Sr2As2O2Te2Se (C2/m)

This crystal was built from Sr2Bi2O2Te3 (C2/m; itself a constructed crystal) by replacing Bi by As, then replacing 33.3% of the Te by Se in an ordered pattern.

How was it computed?
r2SCAN: meta-GGA DFT (our DFT code), gave the structure
G0W0@r2SCAN: many-body GW (VASP), at the r2SCAN geometry
PBEsol: plane-wave DFT (our DFT code), relaxed for itself

Computing times, on virtual CPUs of a shared AMD EPYC server
Method | k-points | One run
r2SCAN (our DFT code) | 6×6×6 | 1.9 min on 1 CPU
PBEsol (our DFT code) | 6×6×6 | 67 s on 1 CPU
r2SCAN+D3(BJ) (our DFT code) | 6×6×6 | 59 s on 1 CPU
HSE06 (VASP) | 4×4×4 | not given
DD-r2SCANH+SOC (our DFT code) | 4×4×4 | 1.7 min on 12 CPUs
G0W0@r2SCAN (VASP) | 4×4×4 | not given
One run is the wall time to compute the 9-atom cell from scratch, at fixed geometry with those k-points, plus any analysis of its bands, orbitals and charges, which differs between methods. One run of DD-r2SCANH+SOC (our DFT code) leaves out the run for its permittivity.

The G0W0@r2SCAN k-mesh misses a band edge, which was reached by a step of 0.33 eV along the r2SCAN bands. Spin-orbit coupling is left out of the properties listed below, though the crystal holds Te.

Where are the atoms?
The crystal is monoclinic (C2/m). Its primitive cell in fractional coordinates:
a, b, c = 4.065, 7.27, 8.117 Å; α, β, γ = 75.72°, 104.5°, 106.24°
O 0.682 0.0217 0.3424
O 0.318 0.9783 0.6576
Sr 0.8965 0.187 0.606
Sr 0.1035 0.813 0.394
Se 0 0 0
Te 0.6491 0.5637 0.7345
Te 0.3509 0.4363 0.2655
As 0.6737 0.1992 0.1483
As 0.3263 0.8008 0.8517

What does the calculation predict?
Band gap (eV): r2SCAN gives 0.91, G0W0@r2SCAN gives 1.26, PBEsol gives 0.77
Formation energy (eV/atom): r2SCAN gives −1.487, PBEsol gives −1.384
Volume per atom (Å³): r2SCAN gives 24.33, PBEsol gives 23.18
Bulk modulus (GPa): PBEsol gives 42

In r2SCAN the gap is indirect; the valence edge is mainly Te p and Se p.

What is known of its stability?
At 0 K, r2SCAN finds it unstable, with imaginary vibration at the zone centre (down to 69i cm⁻¹), though PBEsol finds no imaginary vibration at the zone centre.